Relaxed crystal structures

SrAc2H4S2 (I4/mmm), relaxed in r2SCAN:
{"group": "I4/mmm", "cell": {"a": 4.202, "c": 19.559}, "sites": [["Sr", "2a", 0, 0, 0], ["Ac", "4e", 0, 0, 0.3465], ["H", "8g", 0, 0.5, 0.0714], ["S", "4e", 0, 0, 0.1904]]}

Sr2CdH4F2 (I4/mmm), relaxed in r2SCAN:
{"group": "I4/mmm", "cell": {"a": 4.096, "c": 14.405}, "sites": [["Cd", "2a", 0, 0, 0], ["H", "4c", 0, 0.5, 0], ["H", "4e", 0, 0, 0.1287], ["F", "4d", 0, 0.5, 0.25], ["Sr", "4e", 0, 0, 0.3457]]}

Sr2MgH4F2 (I4/mmm), relaxed in r2SCAN:
{"group": "I4/mmm", "cell": {"a": 3.889, "c": 16.795}, "sites": [["Mg", "2a", 0, 0, 0], ["H", "8g", 0, 0.5, 0.0717], ["F", "4d", 0, 0.5, 0.25], ["Sr", "4e", 0, 0, 0.3396]]}

SrLu2H4O2 (I4/mmm), relaxed in r2SCAN:
{"group": "I4/mmm", "cell": {"a": 3.814, "c": 16.431}, "sites": [["Sr", "2a", 0, 0, 0], ["H", "8g", 0, 0.5, 0.0924], ["O", "4d", 0, 0.5, 0.25], ["Lu", "4e", 0, 0, 0.3166]]}

SrLu2H4O2 (P-3m1), relaxed in r2SCAN:
{"group": "P-3m1", "cell": {"a": 3.756, "c": 9.434}, "sites": [["Sr", "1a", 0, 0, 0], ["Lu", "2d", "1/3", "2/3", 0.3552], ["O", "2d", "1/3", "2/3", 0.5913], ["H", "2d", "1/3", "2/3", 0.1097], ["H", "2c", 0, 0, 0.2568]]}

Sr2MgH4F2 (C2/m), relaxed in r2SCAN:
{"group": "I2/m", "cell": {"a": 4.179, "b": 3.869, "c": 16.362, "beta": 97.17}, "sites": [["Mg", "2a", 0, 0, 0], ["H", "4i", 0.3562, 0, 0.076], ["H", "4i", 0.3915, 0, 0.5667], ["F", "4i", 0.5043, 0, 0.2548], ["Sr", "4i", 0.0458, 0, 0.34]]}

Sr2Y3N3H4 (I4/mmm), relaxed in r2SCAN:
{"group": "I4/mmm", "cell": {"a": 3.505, "c": 27.745}, "sites": [["Y", "2a", 0, 0, 0], ["N", "2b", 0, 0, 0.5], ["N", "4e", 0, 0, 0.0865], ["Y", "4e", 0, 0, 0.4139], ["Sr", "4e", 0, 0, 0.194], ["H", "4e", 0, 0, 0.3314], ["H", "4d", 0, 0.5, 0.25]]}

Sr2Ac3N3H4 (I4/mmm), relaxed in r2SCAN:
{"group": "I4/mmm", "cell": {"a": 3.859, "c": 29.685}, "sites": [["Ac", "2a", 0, 0, 0], ["N", "2b", 0, 0, 0.5], ["N", "4e", 0, 0, 0.09], ["Ac", "4e", 0, 0, 0.4073], ["Sr", "4e", 0, 0, 0.2016], ["H", "4e", 0, 0, 0.3197], ["H", "4d", 0, 0.5, 0.25]]}

SrY2H4O2 (I4/mmm), relaxed in r2SCAN:
{"group": "I4/mmm", "cell": {"a": 3.894, "c": 16.661}, "sites": [["Sr", "2a", 0, 0, 0], ["H", "8g", 0, 0.5, 0.0903], ["O", "4d", 0, 0.5, 0.25], ["Y", "4e", 0, 0, 0.3171]]}

LiSrYH4F2 (I4mm), relaxed in r2SCAN:
{"group": "I4mm", "cell": {"a": 3.821, "c": 16.391}, "sites": [["Li", "2a", 0, 0, 0], ["H", "4b", 0, 0.5, 0.0556], ["Sr", "2a", 0, 0, 0.6369], ["F", "4b", 0, 0.5, 0.2424], ["Y", "2a", 0, 0, 0.3281], ["H", "4b", 0, 0.5, 0.3935]]}
